Relaxed structures: P4/nmm SmSF(001) on Pnma YScO3(001)

6 cells of SmSF(001) on 2 of YScO3(001), with [100] along [010]; the film is strained by +2.0% and −1.5% in the plane and +0.0% along its normal. The learned potential PET-MAD placed the film on the substrate, for up to three pairs of terminations. DFT then relaxed up to 6 Å on each side of the interface, with the rest of the substrate held and the rest of the film rigid, and the same atoms of each slab alone.

The interface (36 F, 84 O, 36 S, 28 Sc, 36 Sm and 28 Y atoms), relaxed in r2SCAN+rVV10:
248
Lattice="0 7.8883 0 -11.4296 0 0 0 0 51.2" pbc="T T F"
O -9.337 0.181 6.639
O -3.622 0.181 6.639
O -9.34 3.762 6.635
O -3.625 3.762 6.635
O -11.103 5.915 6.904
O -5.389 5.915 6.904
Y -8.353 1.974 7.376
Y -2.638 1.974 7.376
Sc -11.206 3.983 7.42
Sc -5.491 3.983 7.42
Y -8.82 5.918 7.407
Y -3.105 5.918 7.407
Sc -11.205 7.848 7.425
Sc -5.49 7.848 7.425
O -6.083 1.972 7.671
O -0.369 1.972 7.671
O -7.368 4.486 8.492
O -1.653 4.486 8.492
O -7.363 7.343 8.494
O -1.648 7.343 8.494
O -10.348 4.363 9.182
O -4.633 4.363 9.182
O -10.343 7.458 9.182
O -4.629 7.458 9.182
O -8.898 1.971 9.45
O -3.183 1.971 9.45
Y -6.072 5.912 9.961
Y -0.357 5.912 9.961
Sc -8.53 3.961 10.127
Sc -2.815 3.961 10.127
Sc -8.528 7.87 10.128
Sc -2.813 7.87 10.128
Y -11.048 1.973 10.238
Y -5.333 1.973 10.238
O -8.233 5.916 10.829
O -2.518 5.916 10.829
O -6.818 0.572 11.167
O -1.103 0.572 11.167
O -6.818 3.376 11.166
O -1.103 3.376 11.166
O -9.674 0.532 11.799
O -3.959 0.532 11.799
O -9.674 3.413 11.799
O -3.959 3.413 11.799
O -11.104 5.916 12.123
O -5.389 5.916 12.123
Y -8.208 1.972 12.722
Y -2.494 1.972 12.722
Sc -5.715 0 12.825
Sc 0 0 12.825
Sc -5.715 3.944 12.825
Sc 0 3.944 12.825
Y -8.936 5.916 12.927
Y -3.221 5.916 12.927
O -6.041 1.972 13.527
O -0.326 1.972 13.527
O -7.471 4.476 13.85
O -1.756 4.476 13.85
O -7.471 7.357 13.85
O -1.756 7.357 13.85
O -10.328 4.476 14.508
O -4.613 4.476 14.508
O -10.328 7.357 14.508
O -4.613 7.357 14.508
O -8.898 1.972 14.831
O -3.183 1.972 14.831
Y -6.079 5.916 15.431
Y -0.364 5.916 15.431
Sc -8.572 0 15.533
Sc -2.857 0 15.533
Sc -8.572 3.944 15.533
Sc -2.857 3.944 15.533
Y -11.066 1.972 15.636
Y -5.351 1.972 15.636
O -8.246 5.916 16.235
O -2.531 5.916 16.235
O -6.816 0.532 16.558
O -1.102 0.532 16.558
O -6.816 3.413 16.558
O -1.102 3.413 16.558
O -9.674 0.532 17.216
O -3.959 0.532 17.216
O -9.674 3.413 17.216
O -3.959 3.413 17.216
O -11.104 5.916 17.54
O -5.389 5.916 17.54
Y -8.208 1.972 18.139
Y -2.494 1.972 18.139
Sc -5.715 0 18.242
Sc 0 0 18.242
Sc -5.715 3.944 18.242
Sc 0 3.944 18.242
Y -8.936 5.916 18.344
Y -3.221 5.916 18.344
O -6.041 1.972 18.944
O -0.326 1.972 18.944
O -7.471 4.476 19.267
O -1.756 4.476 19.267
O -7.471 7.357 19.267
O -1.756 7.357 19.267
O -10.252 4.495 19.86
O -4.547 4.487 19.896
O -10.251 7.338 19.86
O -4.546 7.345 19.896
O -8.828 1.972 20.299
O -3.225 1.972 20.451
Y -0.366 5.916 20.795
Sc -8.564 3.958 20.919
Y -6.067 5.917 20.865
Sc -8.564 7.876 20.919
Sc -2.857 3.964 20.975
Sc -2.857 7.869 20.975
Y -11.064 1.973 21.11
Y -5.464 1.973 21.105
O -8.258 5.917 21.624
O -0.925 0.173 21.701
O -0.925 3.772 21.701
O -2.572 5.917 21.662
O -6.598 0.144 21.77
O -6.598 3.802 21.77
O -9.614 0.519 22.632
O -9.615 3.423 22.63
O -3.831 0.317 22.989
O -3.831 3.628 22.989
O -10.98 5.917 22.964
O -5.374 5.917 23.239
O -0.423 1.972 23.427
O -6.18 1.973 23.502
Sc -0.014 3.954 23.461
Sc -0.015 7.879 23.462
Sc -5.893 3.953 23.623
Sc -5.893 7.881 23.623
Y -8.812 5.919 23.687
Y -3.066 5.917 23.735
Y -8.43 1.973 23.876
Y -2.534 1.973 23.862
O -7.862 4.095 24.653
O -7.861 7.742 24.654
O -1.532 4.134 24.766
O -1.532 7.702 24.767
S -10.266 1.975 26.059
S -10.349 5.92 26.079
S -6.317 5.919 26.41
S -6.414 1.975 26.461
S -2.994 1.975 26.484
S -3.054 5.919 26.528
Sm -8.379 3.983 26.992
Sm -0.975 3.989 26.954
Sm -0.975 7.849 26.955
Sm -8.379 7.856 26.993
Sm -4.714 3.954 27.59
Sm -4.714 7.884 27.59
F -0.835 1.975 28.628
F -10.386 3.962 28.578
F -0.849 5.919 28.633
F -10.386 7.877 28.579
F -8.506 1.975 28.709
F -8.498 5.919 28.662
F -2.703 0.007 28.795
F -2.703 3.943 28.795
F -6.686 3.968 28.809
F -6.685 7.871 28.808
F -4.685 1.975 28.946
F -4.702 5.919 28.977
Sm -10.4 1.975 30.153
Sm -10.399 5.919 30.169
Sm -6.656 1.975 30.35
Sm -2.722 1.975 30.348
Sm -6.652 5.919 30.37
Sm -2.729 5.919 30.351
S -8.499 0.003 31.151
S -4.689 0.003 31.151
S -0.879 0.003 31.151
S -8.499 3.947 31.151
S -4.689 3.947 31.151
S -0.879 3.947 31.151
S -10.404 1.976 33.172
S -6.594 1.976 33.172
S -2.784 1.976 33.172
S -10.404 5.92 33.172
S -6.594 5.92 33.172
S -2.784 5.92 33.172
Sm -8.499 0.004 34.027
Sm -4.689 0.004 34.027
Sm -0.879 0.004 34.027
Sm -8.499 3.948 34.027
Sm -4.689 3.948 34.027
Sm -0.879 3.948 34.027
F -10.404 0.001 35.562
F -6.594 0.001 35.562
F -2.784 0.001 35.562
F -8.499 1.977 35.614
F -4.689 1.977 35.614
F -0.879 1.977 35.614
F -10.404 3.946 35.562
F -6.594 3.946 35.562
F -2.784 3.946 35.562
F -8.499 5.921 35.614
F -4.689 5.921 35.614
F -0.879 5.921 35.614
Sm -10.404 1.975 37.149
Sm -6.594 1.975 37.149
Sm -2.785 1.975 37.149
Sm -10.404 5.919 37.149
Sm -6.594 5.919 37.149
Sm -2.785 5.919 37.149
S -8.499 0.003 38.004
S -4.689 0.003 38.004
S -0.879 0.003 38.004
S -8.499 3.947 38.004
S -4.689 3.947 38.004
S -0.879 3.947 38.004
S -10.404 1.976 40.024
S -6.594 1.976 40.024
S -2.784 1.976 40.024
S -10.404 5.92 40.024
S -6.594 5.92 40.024
S -2.784 5.92 40.024
Sm -8.501 0.003 40.822
Sm -4.691 0.003 40.822
Sm -0.881 0.003 40.822
Sm -8.501 3.948 40.822
Sm -4.691 3.948 40.822
Sm -0.881 3.948 40.822
F -10.402 0.003 42.321
F -6.592 0.003 42.321
F -2.782 0.003 42.321
F -10.402 3.947 42.321
F -6.592 3.947 42.321
F -2.782 3.947 42.321
F -8.497 1.98 42.366
F -4.688 1.98 42.366
F -0.878 1.98 42.366
F -8.497 5.924 42.366
F -4.688 5.924 42.366
F -0.878 5.924 42.366
Sm -10.404 1.976 43.847
Sm -6.595 1.976 43.847
Sm -2.785 1.976 43.847
Sm -10.404 5.92 43.847
Sm -6.595 5.92 43.847
Sm -2.785 5.92 43.847
S -8.5 0.008 44.77
S -4.69 0.008 44.77
S -0.88 0.008 44.77
S -8.5 3.952 44.77
S -4.69 3.952 44.77
S -0.88 3.952 44.77

The strained slab of P4/nmm SmSF(001) alone (36 F, 36 S and 36 Sm atoms), relaxed in r2SCAN+rVV10:
108
Lattice="0 7.8883 0 -11.4296 0 0 0 0 32" pbc="T T F"
S -10.443 1.978 6.68
S -6.634 1.978 6.68
S -2.824 1.978 6.68
S -10.444 5.922 6.68
S -6.634 5.922 6.68
S -2.824 5.922 6.68
Sm -8.538 0.007 7.621
Sm -4.728 0.006 7.621
Sm -0.918 0.007 7.621
Sm -8.538 3.951 7.621
Sm -4.728 3.951 7.621
Sm -0.919 3.952 7.621
F -10.443 0.007 9.155
F -6.633 0.006 9.155
F -2.824 0.007 9.155
F -8.538 1.978 9.185
F -4.728 1.978 9.185
F -0.918 1.978 9.185
F -10.443 3.951 9.154
F -6.633 3.951 9.155
F -2.824 3.951 9.155
F -8.538 5.922 9.185
F -4.728 5.922 9.185
F -0.919 5.922 9.185
Sm -10.444 1.978 10.718
Sm -6.633 1.978 10.718
Sm -2.824 1.978 10.718
Sm -10.443 5.923 10.718
Sm -6.633 5.922 10.718
Sm -2.824 5.922 10.718
S -8.538 0.007 11.567
S -4.728 0.007 11.567
S -0.919 0.007 11.567
S -8.538 3.951 11.567
S -4.728 3.951 11.567
S -0.919 3.951 11.567
S -10.443 1.98 13.588
S -6.633 1.98 13.588
S -2.823 1.98 13.588
S -10.443 5.924 13.588
S -6.633 5.924 13.588
S -2.823 5.924 13.588
Sm -8.538 0.007 14.442
Sm -4.728 0.007 14.442
Sm -0.918 0.007 14.442
Sm -8.538 3.951 14.442
Sm -4.728 3.951 14.442
Sm -0.918 3.951 14.442
F -10.443 0.005 15.978
F -6.633 0.005 15.978
F -2.824 0.005 15.978
F -8.538 1.98 16.029
F -4.728 1.98 16.029
F -0.919 1.98 16.029
F -10.443 3.949 15.978
F -6.633 3.949 15.978
F -2.824 3.949 15.978
F -8.538 5.925 16.029
F -4.728 5.925 16.029
F -0.919 5.925 16.029
Sm -10.443 1.978 17.564
Sm -6.633 1.978 17.564
Sm -2.824 1.978 17.564
Sm -10.443 5.923 17.564
Sm -6.633 5.923 17.564
Sm -2.824 5.923 17.564
S -8.538 0.007 18.419
S -4.728 0.007 18.419
S -0.919 0.007 18.419
S -8.538 3.951 18.419
S -4.728 3.951 18.419
S -0.919 3.951 18.419
S -10.443 1.98 20.44
S -6.633 1.98 20.44
S -2.823 1.98 20.44
S -10.443 5.924 20.44
S -6.633 5.924 20.44
S -2.823 5.924 20.44
Sm -8.54 0.007 21.237
Sm -4.73 0.007 21.237
Sm -0.92 0.007 21.237
Sm -8.54 3.951 21.237
Sm -4.73 3.951 21.237
Sm -0.92 3.951 21.237
F -10.441 0.007 22.737
F -6.631 0.007 22.737
F -2.821 0.007 22.737
F -10.441 3.951 22.737
F -6.631 3.951 22.737
F -2.821 3.951 22.737
F -8.536 1.984 22.782
F -4.727 1.984 22.782
F -0.917 1.984 22.782
F -8.536 5.928 22.782
F -4.727 5.928 22.782
F -0.917 5.928 22.782
Sm -10.444 1.979 24.263
Sm -6.634 1.979 24.263
Sm -2.824 1.979 24.263
Sm -10.444 5.923 24.263
Sm -6.634 5.923 24.263
Sm -2.824 5.923 24.263
S -8.539 0.011 25.186
S -4.729 0.011 25.186
S -0.919 0.011 25.186
S -8.539 3.956 25.186
S -4.729 3.956 25.186
S -0.919 3.956 25.186
